Relaxed structures: P-3m1 Pr2O2Se(0001) on P63/mmc MoTe2(0001)

3 cells of Pr2O2Se(0001) on 4 of MoTe2(0001), with [01-10] along [11-20]; the film is strained by +1.6% and +1.6% in the plane and −1.3% along its normal. The learned potential PET-MAD placed the film on the substrate, for up to three pairs of terminations. DFT then relaxed up to 6 Å on each side of the interface, with the rest of the substrate held and the rest of the film rigid, and the same atoms of each slab alone.

The interface (16 Mo, 18 O, 18 Pr, 9 Se and 32 Te atoms), relaxed in r2SCAN+rVV10:
93
Lattice="7.0916 0 0 -3.5458 6.1415 0 0 0 60.48" pbc="T T F"
Te 1.768 1.024 6.623
Te 5.314 1.024 6.623
Te -0.005 4.094 6.623
Te 3.541 4.094 6.623
Mo -0.007 2.048 8.412
Mo 3.539 2.048 8.412
Mo -1.78 5.119 8.412
Mo 1.766 5.119 8.412
Te 1.767 1.024 10.206
Te 5.313 1.024 10.206
Te -0.006 4.094 10.206
Te 3.54 4.094 10.206
Te 0 2.047 13.684
Te 3.546 2.047 13.684
Te -1.773 5.118 13.684
Te 1.773 5.118 13.684
Mo 1.773 1.024 15.479
Mo 5.319 1.024 15.479
Mo 0 4.094 15.479
Mo 3.546 4.094 15.479
Te 0 2.047 17.275
Te 3.546 2.047 17.275
Te -1.773 5.118 17.275
Te 1.773 5.118 17.275
Te 1.773 1.024 20.804
Te 5.319 1.024 20.804
Te 0 4.094 20.804
Te 3.546 4.094 20.804
Mo 0 2.047 22.599
Mo 3.546 2.047 22.599
Mo -1.773 5.118 22.599
Mo 1.773 5.118 22.599
Te 1.773 1.024 24.394
Te 5.319 1.024 24.394
Te 0 4.094 24.394
Te 3.546 4.094 24.394
Te 0.005 2.017 27.895
Te 3.554 2.032 27.894
Te -1.764 5.098 27.895
Te 1.776 5.09 27.895
Mo 1.79 1.002 29.686
Mo 5.316 0.993 29.685
Mo 0.003 4.066 29.687
Mo 3.555 4.079 29.692
Te 0.002 2.009 31.46
Te 3.559 2.041 31.488
Te -1.763 5.098 31.488
Te 1.775 5.085 31.485
O 3.643 0.308 34.569
O 0.108 2.372 34.603
O 3.652 4.401 34.578
Pr 1.292 0.3 35.121
Pr 4.818 2.361 35.118
Pr 1.289 4.412 35.114
Se 6.013 0.31 37.136
Se 2.471 2.355 37.138
Se -1.081 4.407 37.138
Pr 3.65 0.309 39.151
Pr 0.104 2.356 39.15
Pr 3.65 4.404 39.151
O 1.286 0.309 39.754
O 4.832 2.356 39.754
O 1.286 4.403 39.754
O 3.648 0.311 41.513
O 0.102 2.358 41.513
O 3.648 4.406 41.513
Pr 1.286 0.311 42.114
Pr 4.831 2.358 42.114
Pr 1.286 4.405 42.114
Se 6.013 0.309 44.128
Se 2.467 2.356 44.128
Se -1.078 4.403 44.128
Pr 3.649 0.308 46.141
Pr 0.104 2.356 46.141
Pr 3.649 4.403 46.141
O 1.286 0.309 46.742
O 4.832 2.356 46.742
O 1.286 4.403 46.742
O 3.648 0.311 48.501
O 0.102 2.358 48.501
O 3.648 4.406 48.501
Pr 1.286 0.311 49.102
Pr 4.831 2.358 49.102
Pr 1.286 4.405 49.102
Se 6.014 0.31 51.172
Se 2.468 2.357 51.172
Se -1.078 4.404 51.172
Pr 3.648 0.305 53.243
Pr 0.102 2.353 53.243
Pr 3.648 4.4 53.243
O 1.286 0.305 53.783
O 4.832 2.352 53.783
O 1.286 4.399 53.783

The strained slab of P-3m1 Pr2O2Se(0001) alone (18 O, 18 Pr and 9 Se atoms), relaxed in r2SCAN+rVV10:
45
Lattice="7.0916 0 0 -3.5458 6.1415 0 0 0 33.6" pbc="T T F"
O 3.655 0.295 7.239
O 0.109 2.342 7.239
O 3.655 4.389 7.239
Pr 1.291 0.295 7.793
Pr 4.837 2.343 7.793
Pr 1.291 4.39 7.793
Se 6.019 0.295 9.817
Se 2.473 2.342 9.817
Se -1.073 4.389 9.817
Pr 3.655 0.295 11.831
Pr 0.109 2.342 11.831
Pr 3.655 4.389 11.831
O 1.292 0.294 12.435
O 4.837 2.342 12.435
O 1.292 4.389 12.435
O 3.653 0.297 14.195
O 0.107 2.344 14.195
O 3.653 4.391 14.195
Pr 1.291 0.296 14.796
Pr 4.837 2.344 14.796
Pr 1.291 4.391 14.796
Se 6.019 0.294 16.809
Se 2.473 2.342 16.809
Se -1.073 4.389 16.809
Pr 3.655 0.294 18.822
Pr 0.109 2.341 18.822
Pr 3.655 4.388 18.822
O 1.292 0.294 19.423
O 4.837 2.342 19.423
O 1.292 4.389 19.423
O 3.653 0.297 21.182
O 0.107 2.344 21.182
O 3.653 4.391 21.182
Pr 1.291 0.296 21.783
Pr 4.837 2.344 21.783
Pr 1.291 4.391 21.783
Se 6.019 0.296 23.853
Se 2.473 2.343 23.853
Se -1.073 4.39 23.853
Pr 3.653 0.291 25.924
Pr 0.107 2.338 25.924
Pr 3.653 4.386 25.924
O 1.292 0.29 26.464
O 4.837 2.338 26.464
O 1.292 4.385 26.464
